Relaxed structures: P63mc AlN(10-10) on Fm-3m Xe(100)

6 cells of AlN(10-10) on 5 of Xe(100), with [1-210] along [001]; the film is strained by +2.6% and −1.3% in the plane and −0.2% along its normal. The learned potential PET-MAD placed the film on the substrate, for up to three pairs of terminations. DFT then relaxed up to 6 Å on each side of the interface, with the rest of the substrate held and the rest of the film rigid, and the same atoms of each slab alone.

The interface (84 Al, 84 N and 30 Xe atoms), relaxed in r2SCAN+rVV10:
198
Lattice="4.3282 4.3282 0 -12.9845 8.6563 0 0 0 50.4" pbc="T T F"
Xe -2.187 2.17 7.331
Xe 2.141 2.17 7.331
Xe -6.515 6.498 7.331
Xe -2.187 6.498 7.331
Xe -6.515 10.826 7.331
Xe -4.339 4.323 10.49
Xe -0.011 4.323 10.49
Xe 4.317 4.323 10.49
Xe -8.668 8.651 10.49
Xe -4.339 8.651 10.49
Xe -2.164 2.164 13.609
Xe 2.164 2.164 13.609
Xe -6.492 6.492 13.609
Xe -2.164 6.492 13.609
Xe -6.492 10.82 13.609
Xe 0 0 16.67
Xe -4.328 4.328 16.67
Xe 0 4.328 16.67
Xe -8.656 8.656 16.67
Xe -4.328 8.656 16.67
Xe -2.169 2.19 19.781
Xe 2.173 2.181 19.81
Xe -6.464 6.498 19.842
Xe -2.175 6.538 19.837
Xe -6.495 10.855 19.772
Xe 0.02 4.353 22.739
Xe -8.64 8.663 22.805
Xe -4.355 8.731 22.934
Xe -4.157 4.253 23.119
Xe -0.012 0.094 23.217
N -0.971 3.119 26.194
N -6.741 4.562 26.198
N 1.195 5.284 26.195
N -4.576 6.727 26.199
N -10.352 8.169 26.196
N -8.185 10.336 26.197
Al 0.266 1.877 26.385
Al 2.436 4.048 26.388
Al -3.339 5.485 26.388
Al -9.112 6.931 26.39
Al -1.171 7.654 26.388
Al -6.947 9.097 26.39
N -0.253 0.238 27.037
N 1.911 2.402 27.019
Al -2.498 2.484 26.959
N -3.858 3.844 27.032
Al -0.333 4.646 26.957
N -1.693 6.008 27.019
Al -6.105 6.09 26.958
N -7.467 7.451 27.022
Al -3.939 8.254 26.962
N -5.302 9.614 27.025
Al -9.714 9.698 26.957
Al -7.55 11.862 26.964
N -2.077 2.06 28.83
N 0.087 4.225 28.828
N -5.683 5.668 28.829
N -3.519 7.831 28.831
N -9.291 9.275 28.827
N -7.126 11.438 28.831
Al -0.73 0.714 28.864
Al 1.434 2.877 28.859
Al -4.335 4.32 28.861
Al -2.172 6.484 28.858
Al -7.944 7.927 28.86
Al -5.779 10.091 28.862
N 0.813 1.337 29.728
N 2.974 3.499 29.727
Al -1.433 3.58 29.711
N -2.794 4.944 29.727
Al -7.202 5.023 29.711
Al 0.731 5.745 29.711
N -8.566 6.385 29.726
N -0.632 7.107 29.727
Al -5.039 7.187 29.711
N -6.402 8.549 29.726
Al -10.81 8.63 29.711
Al -8.647 10.794 29.711
Al 0.36 1.787 31.513
N -0.996 3.143 31.508
Al 2.523 3.951 31.513
N -6.767 4.586 31.508
N 1.168 5.307 31.508
Al -3.247 5.394 31.513
Al -9.018 6.837 31.513
N -4.603 6.75 31.508
Al -1.083 7.558 31.513
N -10.374 8.193 31.508
Al -6.854 9.001 31.513
N -8.21 10.357 31.508
N -0.275 0.258 32.414
N 1.889 2.422 32.414
Al -2.526 2.508 32.41
N -3.882 3.865 32.414
Al -0.361 4.672 32.41
N -1.718 6.029 32.414
Al -6.132 6.115 32.41
N -7.489 7.472 32.414
Al -3.968 8.279 32.41
N -5.325 9.636 32.414
Al -9.739 9.722 32.41
Al -7.575 11.886 32.41
Al -0.723 0.705 34.194
N -2.078 2.061 34.189
Al 1.442 2.869 34.194
N 0.086 4.225 34.189
Al -4.329 4.312 34.194
N -5.685 5.668 34.189
Al -2.165 6.476 34.194
N -3.521 7.832 34.189
Al -7.936 7.919 34.194
N -9.292 9.275 34.189
Al -5.772 10.083 34.194
N -7.128 11.439 34.189
N 0.807 1.34 35.096
N 2.971 3.504 35.096
Al -1.444 3.59 35.091
N -2.8 4.947 35.096
Al -7.214 5.033 35.091
Al 0.721 5.754 35.091
N -8.571 6.39 35.096
N -0.636 7.111 35.096
Al -5.05 7.197 35.091
Al -10.821 8.64 35.091
N -6.407 8.554 35.096
Al -8.657 10.804 35.091
Al 0.36 1.787 36.876
N -0.996 3.143 36.871
Al 2.523 3.951 36.876
N -6.767 4.586 36.871
N 1.168 5.307 36.871
Al -3.247 5.394 36.876
Al -9.018 6.837 36.876
N -4.603 6.75 36.871
Al -1.083 7.558 36.876
N -10.374 8.193 36.871
Al -6.854 9.001 36.876
N -8.21 10.357 36.871
N -0.275 0.258 37.777
N 1.889 2.422 37.777
Al -2.526 2.508 37.773
N -3.882 3.865 37.777
Al -0.361 4.672 37.773
N -1.718 6.029 37.777
Al -6.132 6.115 37.773
N -7.489 7.472 37.777
Al -3.968 8.279 37.773
N -5.325 9.636 37.777
Al -9.739 9.722 37.773
Al -7.575 11.886 37.773
Al -0.714 0.696 39.564
N -2.075 2.056 39.559
Al 1.45 2.86 39.564
N 0.089 4.22 39.559
Al -4.321 4.302 39.564
N -5.681 5.663 39.559
Al -2.157 6.466 39.564
N -3.517 7.827 39.559
Al -7.928 7.909 39.564
N -9.288 9.27 39.559
Al -5.764 10.073 39.564
N -7.124 11.434 39.559
N 0.807 1.339 40.447
N 2.971 3.503 40.447
Al -1.455 3.601 40.411
N -2.8 4.946 40.447
Al -7.226 5.044 40.411
Al 0.709 5.765 40.411
N -8.571 6.388 40.447
N -0.636 7.11 40.447
Al -5.062 7.208 40.411
N -6.407 8.553 40.447
Al -10.833 8.651 40.411
Al -8.669 10.815 40.411
Al 0.383 1.762 42.313
N -0.977 3.121 42.257
Al 2.547 3.926 42.313
N -6.748 4.564 42.257
N 1.187 5.285 42.257
Al -3.224 5.369 42.313
N -4.584 6.728 42.257
Al -8.995 6.812 42.313
Al -1.06 7.533 42.313
N -10.355 8.171 42.257
Al -6.831 8.976 42.313
N -8.191 10.335 42.257
Al -2.621 2.601 42.881
Al -0.457 4.765 42.881
Al -6.227 6.207 42.881
Al -4.063 8.372 42.881
Al -9.834 9.814 42.881
Al -7.67 11.978 42.881
N -0.252 0.231 43.07
N 1.912 2.395 43.07
N -3.859 3.838 43.07
N -1.694 6.002 43.07
N -7.465 7.445 43.07
N -5.301 9.609 43.07

The strained slab of P63mc AlN(10-10) alone (84 Al and 84 N atoms), relaxed in r2SCAN+rVV10:
168
Lattice="4.3282 4.3282 0 -12.9845 8.6563 0 0 0 30.24" pbc="T T F"
N -0.968 3.116 6.678
N -6.739 4.558 6.678
N 1.196 5.28 6.678
N -4.575 6.722 6.678
N -10.346 8.165 6.678
N -8.182 10.329 6.678
Al 0.268 1.879 6.874
Al 2.433 4.043 6.874
Al -3.338 5.486 6.874
Al -9.109 6.928 6.874
Al -1.174 7.65 6.874
Al -6.945 9.092 6.874
Al -2.497 2.481 7.436
Al -0.333 4.645 7.436
Al -6.104 6.087 7.436
Al -3.94 8.251 7.436
Al -9.711 9.694 7.436
Al -7.547 11.858 7.436
N -0.251 0.234 7.504
N 1.913 2.398 7.504
N -3.858 3.841 7.504
N -1.693 6.005 7.504
N -7.464 7.447 7.504
N -5.3 9.611 7.504
Al -0.728 0.712 9.34
N -2.075 2.058 9.306
Al 1.436 2.876 9.34
N 0.089 4.223 9.306
Al -4.335 4.319 9.34
N -5.682 5.665 9.306
Al -2.171 6.483 9.34
N -3.517 7.829 9.306
Al -7.942 7.926 9.34
N -9.288 9.272 9.306
Al -5.778 10.089 9.34
N -7.124 11.436 9.306
N 0.813 1.335 10.203
N 2.977 3.499 10.203
Al -1.431 3.579 10.189
N -2.794 4.941 10.203
Al -7.202 5.021 10.189
Al 0.733 5.743 10.189
N -8.565 6.384 10.203
N -0.63 7.106 10.203
Al -5.038 7.186 10.189
N -6.401 8.548 10.203
Al -10.809 8.628 10.189
Al -8.645 10.792 10.189
Al 0.363 1.786 11.989
N -0.993 3.141 11.985
Al 2.527 3.95 11.989
N -6.764 4.584 11.985
N 1.171 5.305 11.985
Al -3.244 5.392 11.989
N -4.6 6.748 11.985
Al -9.015 6.835 11.989
Al -1.08 7.556 11.989
N -10.371 8.191 11.985
Al -6.851 8.999 11.989
N -8.207 10.355 11.985
N -0.272 0.256 12.891
N 1.892 2.42 12.891
Al -2.522 2.506 12.886
N -3.879 3.863 12.891
Al -0.358 4.67 12.886
N -1.714 6.027 12.891
Al -6.129 6.113 12.886
N -7.485 7.47 12.891
Al -3.965 8.277 12.886
N -5.321 9.634 12.891
Al -9.736 9.72 12.886
Al -7.572 11.884 12.886
Al -0.719 0.704 14.671
N -2.075 2.059 14.666
Al 1.445 2.868 14.671
N 0.089 4.223 14.666
Al -4.326 4.31 14.671
N -5.682 5.666 14.666
Al -2.162 6.474 14.671
N -3.518 7.83 14.666
Al -7.933 7.917 14.671
N -9.289 9.273 14.666
Al -5.769 10.081 14.671
N -7.124 11.437 14.666
N 0.81 1.338 15.572
N 2.974 3.502 15.572
Al -1.44 3.588 15.568
N -2.796 4.945 15.572
Al -7.211 5.031 15.568
Al 0.724 5.752 15.568
N -8.567 6.388 15.572
N -0.632 7.109 15.572
Al -5.047 7.195 15.568
Al -10.818 8.638 15.568
N -6.403 8.552 15.572
Al -8.654 10.802 15.568
N -0.993 3.141 17.348
N -6.764 4.584 17.348
N 1.171 5.305 17.348
N -4.6 6.748 17.348
N -10.371 8.191 17.348
N -8.207 10.355 17.348
Al 0.363 1.786 17.353
Al 2.527 3.95 17.353
Al -3.244 5.392 17.353
Al -9.015 6.835 17.353
Al -1.08 7.556 17.353
Al -6.851 8.999 17.353
Al -2.522 2.506 18.25
Al -0.358 4.67 18.25
Al -6.129 6.113 18.25
Al -3.965 8.277 18.25
Al -9.736 9.72 18.25
Al -7.572 11.884 18.25
N -0.272 0.256 18.254
N 1.892 2.42 18.254
N -3.879 3.863 18.254
N -1.714 6.027 18.254
N -7.485 7.47 18.254
N -5.321 9.634 18.254
Al -0.711 0.694 20.041
N -2.071 2.054 20.035
Al 1.453 2.858 20.041
N 0.093 4.218 20.035
Al -4.317 4.301 20.041
N -5.678 5.661 20.035
Al -2.153 6.464 20.041
N -3.514 7.825 20.035
Al -7.924 7.907 20.041
N -9.285 9.268 20.035
Al -5.76 10.071 20.041
N -7.121 11.432 20.035
N 0.81 1.337 20.924
N 2.974 3.501 20.924
Al -1.452 3.599 20.888
N -2.797 4.944 20.924
Al -7.223 5.042 20.888
Al 0.712 5.763 20.888
N -8.568 6.387 20.924
N -0.633 7.108 20.924
Al -5.059 7.206 20.888
Al -10.829 8.649 20.888
N -6.404 8.551 20.924
Al -8.665 10.813 20.888
N -0.974 3.119 22.734
N -6.745 4.562 22.734
N 1.19 5.283 22.734
N -4.581 6.726 22.734
N -10.351 8.169 22.734
N -8.187 10.333 22.734
Al 0.386 1.761 22.79
Al 2.55 3.925 22.79
Al -3.221 5.367 22.79
Al -8.991 6.81 22.79
Al -1.057 7.531 22.79
Al -6.827 8.974 22.79
Al -2.617 2.599 23.358
Al -0.453 4.763 23.358
Al -6.224 6.206 23.358
Al -4.06 8.37 23.358
Al -9.831 9.812 23.358
Al -7.667 11.977 23.358
N -0.248 0.229 23.547
N 1.916 2.393 23.547
N -3.855 3.836 23.547
N -1.691 6 23.547
N -7.462 7.443 23.547
N -5.298 9.607 23.547
